Relaxed structures: amorphous As30Te49Se21

A learned potential made each cell by melting and quenching, and DFT then relaxed it at 0 K.

A cell of the glass, with its volume free (30 As, 21 Se and 49 Te atoms), relaxed in r2SCAN+rVV10:
100
Lattice="14.8801 0 0 0 14.8801 0 0 0 14.8801" pbc="T T T"
Te 5.611 1.796 0.223
Te 9.49 13.698 0.193
Te 9.001 4.647 0.405
As 13.87 6.562 0.499
Te 2.37 11.096 0.498
Te 11.93 10.018 0.598
As 4.977 10.993 0.67
Se 5.485 13.363 0.931
As 0.986 2.057 1.126
Te 11.317 3.432 1.401
Se 8.066 8.391 1.777
As 2.305 0.072 1.893
Se 0.947 6.177 1.944
As 4.163 3.011 2.075
Te 12.411 14.006 2.079
As 0.86 8.531 2.443
Se 8.241 1.575 2.644
As 8.768 6.206 2.59
Te 13.218 10.905 2.857
Te 11.187 7.07 3.017
Te 9.871 12.797 3.036
Te 14.231 2.484 3.18
Te 2.663 11.696 3.246
Te 6.983 11.564 3.378
Se 3.72 1.126 3.501
As 10.445 2.049 3.509
Te 6.131 3.932 3.553
Te 3.123 8.991 3.784
As 7.284 9.033 3.993
Se 14.01 8.67 4.088
As 7.291 0.038 4.301
As 13.18 0.327 4.264
Te 4.569 5.996 4.518
As 9.747 4.044 4.759
As 11.953 5.246 4.777
Te 0.482 13.918 5.001
As 9.406 9.469 5.304
Te 9.345 14.116 5.72
Te 0.722 6.231 5.869
Te 5.868 11.834 5.904
As 9.239 7.067 6.001
Te 2.82 4.516 6.112
Te 6.195 1.608 6.216
Se 12.612 11.596 6.49
As 0.084 10.965 6.563
Se 11.548 6.657 6.709
Se 3.271 9.274 6.738
Te 9.855 3.098 7.23
Te 12.492 2.035 7.251
Se 2.001 1.254 7.403
Te 7.155 4.698 7.415
Te 8.257 10.618 7.383
As 0.116 14.61 7.524
As 1.668 7.74 7.797
Se 7.937 7.139 8.008
Te 7.398 14.662 8.011
Se 14.596 9.107 8.128
Se 0.851 12.405 8.386
Te 10.563 9.354 8.847
As 12.238 11.377 8.848
Se 5.353 11.82 9.047
Se 10.67 13.204 9.147
Te 5.045 4.694 9.225
Te 4.174 9.579 9.31
As 3.604 13.571 9.424
As 2.247 2.27 9.629
As 12.939 3.002 9.621
Te 9.083 1.241 9.719
As 11.247 4.892 9.708
Te 0.699 4.494 9.94
As 12.67 14.197 10.219
Te 5.106 0.458 10.665
Se 0.78 0.689 10.716
Te 12.864 6.703 10.831
As 1.976 10.379 10.823
Te 2.604 6.253 11
Se 11.93 1.396 11.26
Te 9.711 10.36 11.459
Te 6.149 3.885 11.64
Te 2.823 12.631 11.728
Se 13.717 10.815 11.931
Te 10.305 4.317 12.152
Te 6.67 13.345 12.208
Te 9.169 7.852 12.393
Te 8.456 0.493 12.526
As 0.157 2.281 12.469
Te 12.519 13.022 12.588
Te 3.075 9.13 12.909
Te 6.215 6.27 12.999
As 11.448 6.497 13.043
Te 2.678 2.805 13.054
Se 5.425 10.207 13.257
As 2.039 5.316 13.449
Se 14.82 7.995 13.474
Te 8.363 11.441 14.024
As 14.271 10.223 14.209
Se 13.808 4.519 14.335
Te 14.559 0.467 14.378
As 3.836 14.766 14.75
Te 4.137 6.058 14.856

A cell of the glass, with its volume free (30 As, 21 Se and 49 Te atoms), relaxed in r2SCAN+rVV10:
100
Lattice="14.6958 0 0 0 14.6958 0 0 0 14.6958" pbc="T T T"
Te 1.393 0.334 0.176
Te 5.796 5.47 0.442
As 11.787 13.224 0.395
Se 8.811 2.956 0.863
Te 0.684 9.035 0.868
As 9.5 6.709 1.272
Te 5.59 11.097 1.316
As 4.202 13.374 1.437
Te 9.485 13.945 1.451
As 13.007 0.285 1.652
Se 1.547 3.871 1.853
As 4.977 2.48 2.038
Te 10.918 9.76 2.256
Te 1.519 11.324 2.388
Se 13.007 12.638 2.374
Te 12.734 4.925 2.608
Te 2.731 7.234 2.56
Te 7.287 7.728 2.617
Te 6.089 0.155 2.742
As 10.923 1.007 2.903
As 10.112 4.964 3.031
As 6.686 3.898 3.341
Te 7.291 11.727 3.442
Te 2.798 2.147 3.457
As 3.197 9.658 3.632
As 9.038 9.095 4.029
Te 13.605 2.546 4.146
Te 8.17 2.138 4.739
Te 1.25 5.939 4.669
As 11.534 14.244 4.882
As 5.253 7.459 5.02
Te 10.003 6.712 5.065
Te 12.856 6.885 5.073
Te 4.568 0.063 5.245
Te 1.158 9.771 5.305
Te 12.279 10.816 5.391
Te 5.494 4.863 5.477
Se 9.364 13.272 5.473
Se 0.216 14.584 5.457
Te 5.848 11.202 5.8
As 12.09 3.227 6.149
Te 6.998 8.761 6.6
Se 11.126 1.104 6.735
As 1.554 7.545 6.697
As 10.074 11.335 6.723
Te 1.685 3.187 6.855
Te 6.684 1.523 6.991
Se 3.898 7.523 7.103
Te 12.817 8.785 7.213
As 2.437 12.163 7.255
As 9.119 4.385 7.503
As 14.213 14.47 7.631
Te 13.951 3.781 8.024
Se 7.666 6.246 8.218
Te 3.754 14.389 8.16
Se 0.378 12.329 8.452
Se 11.073 12.353 8.676
Te 1.596 1.277 8.925
Se 8.339 2.631 8.87
Te 3.723 10.483 8.851
Se 10.911 5.306 8.969
Te 4.249 4.2 9.209
As 9.605 7.353 9.192
Se 7.306 13.134 9.304
As 7.725 10.818 9.423
As 2.087 5.794 9.458
Te 11.389 1.898 10.434
As 10.109 10.894 10.362
Te 13.321 7.364 10.519
Te 5.687 1.285 10.767
Se 2.779 7.66 10.813
Se 1.241 4.311 11.14
Te 5.786 5.26 11.215
As 4.656 11.616 11.153
Se 2.143 13.682 11.222
Te 14.404 10.596 11.32
Se 6.494 10.053 11.356
Te 7.848 14.157 11.643
Te 10.043 3.956 11.701
Te 8.744 7.2 11.678
Se 13.106 14.022 11.809
As 13.658 1.649 11.879
Se 9.929 12.419 12.104
As 14.052 5.529 12.244
As 0.359 12.838 12.618
As 3.021 0.694 12.775
As 3.142 6.415 12.823
Te 11.151 8.404 12.765
Te 5.7 3.075 12.954
Te 3.286 10.502 13.164
Te 9.662 1.724 13.442
Te 5.125 14.182 13.793
Se 0.861 6.525 13.925
Se 4.385 8.252 13.864
Te 13.458 10.272 13.897
Te 12.967 2.708 14.236
As 0.977 2.878 14.419
Te 11.925 6.316 14.431
As 8.278 5.089 14.458
Te 9.381 9.825 14.654

A cell of the glass, with its volume free (30 As, 21 Se and 49 Te atoms), relaxed in r2SCAN+rVV10:
100
Lattice="14.7871 0 0 0 14.7871 0 0 0 14.7871" pbc="T T T"
Se 2.839 5.098 0.279
Te 13.916 10.577 0.26
Se 6.374 6.368 0.671
As 9.574 2.89 0.939
Te 5.865 3.846 0.93
Te 12.555 7.46 0.906
Te 9.805 7.411 0.986
Te 12.807 0.832 1.073
Se 1.189 2.344 1.315
Te 9.419 10.15 1.27
As 7.345 14.215 1.652
Te 12.004 3.391 1.803
Se 9.596 13.353 1.878
Te 4.26 8.794 1.954
Te 5.909 12.06 2.095
Te 2.15 10.553 2.449
As 2.398 4.104 2.508
As 3.719 13.624 2.561
Se 4.756 1.101 2.789
Te 8.013 3.955 2.808
As 1.491 0.707 3.047
As 0.614 7.448 3.207
Se 0.293 5.062 3.309
Te 13.762 14.591 3.409
Te 13.417 10.777 3.947
Te 4.063 6.739 3.976
Te 12.926 8.015 4.072
Se 10.239 1.096 4.318
As 9.956 13.471 4.283
Se 10.254 4.704 4.506
Te 7.704 8.129 4.671
Se 3.261 13.354 4.899
Se 1.927 2.141 4.974
As 2.727 10.89 4.979
As 4.303 1.461 5.128
Te 9.94 9.749 5.133
Te 7.589 14.115 5.208
As 5.704 3.567 5.371
Te 2.034 7.936 5.391
Te 6.463 11.693 5.892
Te 8.59 5.929 6.05
Te 0.295 11.109 6.115
As 13.138 2.27 6.217
Te 12.685 4.937 6.198
As 10.855 1.293 6.662
Te 3.826 4.741 6.835
Te 12.098 13.76 6.94
Se 6.966 2.45 7.029
Te 0.4 5.195 7.509
Se 4.544 8.63 7.539
As 10.525 8.655 7.501
As 10.196 12.211 7.938
As 5.479 6.44 7.986
Te 3.004 11.935 8.026
Te 4.359 1.024 8.204
Se 11.878 10.533 8.328
Se 14.115 2.049 8.435
Te 10.415 4.161 8.647
Se 8.479 9.178 8.635
Te 6.126 12.124 8.601
Te 1.9 14.331 8.703
Te 7.603 14.562 9.114
Te 14.657 7.9 9.58
As 12.464 0.952 9.832
As 14.078 5.361 9.883
As 8.174 7.127 9.925
Te 8.322 2.85 9.96
As 5.074 8.986 9.998
Se 10.45 6.275 10.102
As 4.111 6.641 10.067
Te 13.525 13.316 10.255
Se 4.376 2.368 10.392
Te 9.684 13.226 10.352
Te 2.95 10.518 10.801
Se 4.686 13.416 11.286
As 1.211 4.862 11.416
Te 1.085 2.23 11.611
Te 5.6 5.27 11.8
As 5.546 0.823 11.927
Te 0.961 13.461 11.907
Te 13.106 2.144 12.095
As 14.541 8.762 12.075
Se 8.371 7.887 12.223
Te 9.654 2.073 12.292
Se 11.018 9.563 12.33
Te 12.826 6.84 12.824
As 1.969 7.77 12.753
As 12.702 11.224 12.753
Te 6.156 9.119 12.897
As 14.617 4.998 13.495
As 9.374 10.999 13.464
Te 9.517 4.517 13.637
Se 11.02 12.774 13.608
As 4.837 6.917 13.672
Te 3.123 9.987 13.658
As 5.027 12.914 13.69
Te 7.589 13.756 13.806
Te 3.907 0.475 14.1
Te 0.186 13.16 14.613
As 1.061 6.695 14.786

A cell of the glass, with its volume free (30 As, 21 Se and 49 Te atoms), relaxed in r2SCAN+rVV10:
100
Lattice="14.8173 0 0 0 14.8173 0 0 0 14.8173" pbc="T T T"
Te 11.687 14.76 0.032
Te 9.336 3.403 0.177
Se 13.816 8.997 0.229
As 11.503 9.745 0.207
Te 8.515 11.37 0.295
Te 10.282 7.322 0.433
Te 2.622 7.762 0.932
Te 14.223 5.152 1.036
Te 0.292 12.715 1.047
Te 2.089 5.117 1.608
Se 5.026 13.416 1.569
Te 2.453 1.512 1.711
Te 5.821 7.306 1.733
As 4.878 10.997 1.766
As 13.395 0.362 2.003
Te 7.32 2.741 1.98
Te 8.564 7.928 2.526
As 13.902 10.015 2.503
Te 12.218 2.785 2.6
Te 8.783 11.679 3.076
As 8.367 14.318 3.095
Te 2.794 11.647 3.249
Te 5.165 4.987 3.325
Se 12.846 7.984 3.422
Te 1.465 9.19 3.408
Se 12.192 13.763 3.589
Te 8.982 4.548 3.744
As 6.077 13.67 3.737
Te 1.115 0.28 3.865
Te 5.12 1.32 4.114
As 10.42 2.456 4.518
Te 13.926 4.105 4.837
Se 3.166 5.697 4.813
Te 5.386 9.729 4.989
As 8.5 0.172 5.491
Te 14.424 10.781 5.465
As 12.23 0.167 5.622
Te 10.674 6.137 5.609
As 7.572 8.403 5.737
As 12.919 8.626 5.748
Te 1.291 2.187 5.863
Te 9.576 10.15 5.99
As 11.664 3.788 6.253
As 6.552 3.554 6.44
As 0.245 7.525 6.441
Te 3.864 0.659 6.539
Se 10.337 13.808 6.502
Te 6.95 13.26 7.018
As 3.862 6.118 7.08
Se 2.922 11.774 7.084
Se 14.578 5.278 7.207
As 5.242 11.123 7.183
Se 6.214 5.757 7.339
Te 8.831 3.135 7.798
Te 13.761 13.924 7.795
As 5.017 2.44 8.121
Se 7.1 8.68 8.103
As 3.076 3.981 8.151
Se 14.647 8.681 8.532
As 8.773 10.401 8.486
Te 9.618 5.663 8.71
Te 12.102 11.817 8.873
Te 12.786 1.313 9.108
As 2.179 10.981 9.266
Se 3.396 8.925 9.586
As 1.476 7.403 9.732
Se 10.36 8.963 9.724
Te 8.922 0.052 9.891
Se 13.306 5.944 10.262
Te 3.91 5.102 10.383
Te 6.411 13.617 10.367
Te 0.338 2.35 10.482
Te 1.997 14.695 10.622
As 11.913 4.042 10.833
Te 10.745 13.069 10.934
Se 6.88 7.545 10.961
Te 3.574 12.172 11.125
Se 9.837 5.178 11.239
As 4.368 1.558 11.396
Te 6.5 3.62 11.556
As 9.385 9.775 11.802
Te 0.755 8.334 12.08
Te 2.613 3.383 12.277
Se 14.223 13.272 12.26
As 13.363 6.942 12.472
As 5.02 7.334 12.496
Se 11.633 9.845 12.626
Te 8.768 2.031 12.677
Se 8.493 7.722 12.868
As 6.21 13.26 12.977
Se 12.4 3.624 13.17
As 14.466 4.881 13.269
As 1.461 13.953 13.282
Te 4.721 0.516 13.743
Te 6.02 5.271 13.906
Te 6.077 9.394 13.858
Te 8.536 14.028 13.99
Te 0.726 1.553 14.336
As 13.048 12.559 14.273
Se 3.822 10.648 14.476

A cell of the glass, with its volume free (30 As, 21 Se and 49 Te atoms), relaxed in r2SCAN+rVV10:
100
Lattice="14.7316 0 0 0 14.7316 0 0 0 14.7316" pbc="T T T"
As 14.421 1.559 0.093
As 9.533 7.576 0.104
Te 5.178 12.577 0.185
Se 7.038 1.857 0.592
Te 10.259 4.464 0.579
Te 3.305 0.453 0.898
As 10.437 1.806 0.954
Te 14.578 6.539 1.141
Te 3.925 7.373 1.565
Te 1.539 2.496 1.694
Te 14.61 9.246 1.659
Te 11.767 12.69 2.036
Te 12.779 1.629 2.138
As 5.151 5.107 2.086
Te 7.037 13.45 2.123
Te 3.411 11.488 2.214
As 1.764 13.603 2.33
Te 9.867 10.685 2.471
As 7.647 2.822 2.688
As 11.765 5.105 2.731
Se 11.431 7.485 2.766
Se 6.763 9.798 2.816
Se 9.585 1.437 3.174
Se 6.937 6.275 3.218
As 0.243 5.5 3.529
As 5.357 8.085 3.739
Se 3.74 4.231 3.964
Te 13.5 11.726 4.012
As 6.227 11.824 4.081
Te 5.968 1.458 4.17
As 2.486 6.275 4.314
As 9.89 7.425 4.66
Te 2.672 9.837 4.725
Te 10.124 4.787 4.793
Te 2.281 14.349 4.872
Se 14.264 7.227 5.013
Te 14.321 0.319 5.157
Se 8.159 12 5.493
Te 0.589 2.941 5.844
As 6.169 3.552 5.772
Te 11.673 12.463 6.007
Te 8.194 14.68 6.256
Te 11.538 1.834 6.388
As 4.09 11.235 6.424
Te 11.572 8.208 6.506
Te 0.323 10.246 6.675
Te 1.419 5.913 6.751
As 4.156 2.828 7.143
Se 7.165 6.498 7.126
Se 5.951 9.863 7.06
As 13.165 3.718 7.216
Te 5.405 14.165 7.43
Te 8.025 2.641 7.495
As 13.603 13.398 7.502
As 5.067 7.636 7.66
Se 9.706 9.19 7.935
Se 3.591 4.896 8.121
As 2.425 11.171 8.417
Te 2.714 14.642 8.387
As 12.008 0.386 8.535
Te 9.691 13.752 8.503
Te 0.154 2.116 8.654
Te 13.295 10.844 8.843
As 5.75 2.027 8.901
Te 10.105 5.191 8.944
As 8.549 7.292 8.943
Se 2.426 8.819 9.018
Te 13.724 7.082 9.524
Se 5.512 7.511 10.066
Te 4.68 11.592 10.155
Se 5.914 4.056 10.381
Te 0.775 5.258 10.539
Te 4.064 0.733 10.867
As 3.914 9.068 10.917
Te 0.473 11.578 10.886
Te 11.4 6.541 10.994
Se 11.567 12.733 11.032
Te 14.429 0.605 11.304
Te 8.35 10.245 11.343
As 10.982 10.417 11.466
As 12.862 2.683 11.635
As 7.498 2.932 11.749
Te 7.636 12.901 11.873
Se 10.824 1.466 12.215
Te 2.203 2.552 12.177
Te 14.686 9.181 12.365
Te 2.963 12.375 12.405
Se 6.243 1.032 12.532
Te 2.046 6.848 12.536
Te 8.209 6.818 12.699
As 11.61 14.084 13.053
Te 3.633 4.633 13.423
Se 13.808 3.591 13.676
Se 11.762 7.974 13.928
As 11.483 10.385 13.915
Te 7.251 4.382 14.031
Te 9.223 13.444 14.053
Se 0.729 12.356 14.245
As 1.489 10.116 14.427
As 9.144 10.114 14.721

A cell of the glass, with its volume free (30 As, 21 Se and 49 Te atoms), relaxed in r2SCAN+rVV10:
100
Lattice="14.8097 0 0 0 14.8097 0 0 0 14.8097" pbc="T T T"
As 13.017 2.894 0.157
Te 6.331 4.226 0.26
Te 10.168 11.988 0.755
Te 12.785 8.841 0.913
As 13.099 13.263 1.016
Te 0.603 14.593 1.177
Se 9.895 4.927 1.624
As 2.331 12.656 1.599
As 8.925 14.166 1.566
As 9.194 7.206 1.864
As 3.871 14.645 1.854
Te 10.586 1.349 2.044
Te 1.684 8.244 2.119
Te 6.57 6.949 2.373
As 7.046 9.588 2.353
Se 13.44 2.926 2.53
Se 2.06 2.906 2.625
Se 4.857 10.381 2.617
Te 13.68 11.262 2.674
Te 6.027 13.327 2.701
As 3.987 4.362 2.804
As 0.364 4.573 2.88
Te 7.578 2.426 3.129
Te 11.998 7.961 3.406
Se 5.065 2.501 3.896
Te 3.841 8.072 3.902
As 10.583 10.333 3.998
As 9.184 13.561 3.995
Se 11.019 0.149 4.536
As 7.179 0.161 4.496
As 1.036 0.09 4.623
Se 3.24 5.603 4.734
Te 8.127 9.657 4.852
Se 3.206 13.904 4.852
Te 14.093 12.942 5.026
Te 9.723 3.622 5.167
Te 14.341 8.112 5.2
Te 8.876 6.186 5.439
Te 14.714 4.664 5.5
Te 13.378 2.324 6.08
Se 11.566 10.808 6.104
Te 0.855 10.482 6.171
Te 6.085 5.322 6.528
Se 5.648 12.074 6.529
Se 0.648 1.019 6.85
As 3.325 12.658 6.919
Te 2.179 7.973 7.142
As 5.525 9.738 7.054
Se 3.919 3.911 7.42
As 9.525 10.935 7.457
Te 9.007 2.423 7.73
Te 8.867 13.484 7.729
Se 5.687 0.639 8.061
As 3.423 14.741 8.291
As 7.262 4.207 8.632
Te 10.166 6.72 8.596
Te 7.535 8.594 8.655
Te 12.31 0.347 8.773
Te 13.184 4.927 8.928
As 5.198 2.809 9.104
Se 0.71 7.31 9.079
Te 3.958 9.918 9.156
As 12.564 9.381 9.306
As 10.658 10.993 9.643
Te 1.033 4.407 9.652
Se 13.453 11.595 9.741
As 1.028 11.139 9.754
Se 0.767 1.797 10.011
As 10.136 14.23 9.955
Se 5.108 11.886 10.451
As 3.729 13.828 10.543
Te 8.711 1.484 10.563
Te 8.51 10.064 10.803
As 13.39 1.431 10.92
Te 4.479 6.477 10.867
As 12.273 3.686 11.03
Se 1.446 13.163 10.961
Te 10.482 6.66 11.284
Te 7.144 6.093 11.476
Te 12.82 8.249 11.741
Te 1.16 9.399 11.808
Te 3.337 4.336 12.188
As 14.107 4.775 12.393
Se 5.804 9.563 12.64
Te 7.445 13.466 12.667
Te 10.187 12.769 12.909
Te 13.54 12.28 13.413
Te 0.474 2.678 13.563
As 6.761 7.542 13.699
Te 9.793 2.077 14.014
Te 3.994 0.525 14.141
Te 6.555 1.53 14.11
As 0.693 10.608 14.102
Te 9.245 8.24 14.228
Se 2.74 11.852 14.162
As 8.898 4.515 14.285
Te 1.997 5.566 14.329
Te 6.45 11.46 14.282
Se 12.74 5.203 14.38
Te 3.225 8.073 14.644
